Relaxed crystal structures

MgNb2O6 (Pnma), relaxed in HSE06:
{"group": "Pnma", "cell": {"a": 11.322, "b": 7.318, "c": 4.986}, "sites": [["Mg", "4c", 0.0226, 0.25, 0.0424], ["Nb", "8d", 0.1395, 0.508, 0.5141], ["O", "4c", 0.1341, 0.25, 0.393], ["O", "4c", 0.3857, 0.25, 0.1834], ["O", "8d", 0.0186, 0.5576, 0.255], ["O", "8d", 0.2183, 0.0698, 0.855]]}

MgTa2O6 (Pnma), relaxed in HSE06:
{"group": "Pnma", "cell": {"a": 11.557, "b": 7.335, "c": 5.027}, "sites": [["Mg", "4c", 0.0082, 0.25, 0.0459], ["Ta", "8d", 0.1366, 0.5027, 0.5082], ["O", "4c", 0.1273, 0.25, 0.3627], ["O", "4c", 0.3817, 0.25, 0.1664], ["O", "8d", 0.0079, 0.5582, 0.2548], ["O", "8d", 0.2348, 0.0706, 0.8008]]}

MgTa2O6 (Pnma), relaxed in HSEsol:
{"group": "Pnma", "cell": {"a": 11.145, "b": 7.292, "c": 4.956}, "sites": [["Mg", "4c", 0.0316, 0.25, 0.0385], ["Ta", "8d", 0.1388, 0.5061, 0.5326], ["O", "4c", 0.1374, 0.25, 0.4001], ["O", "4c", 0.3875, 0.25, 0.1917], ["O", "8d", 0.019, 0.5579, 0.2571], ["O", "8d", 0.2138, 0.0719, 0.8725]]}
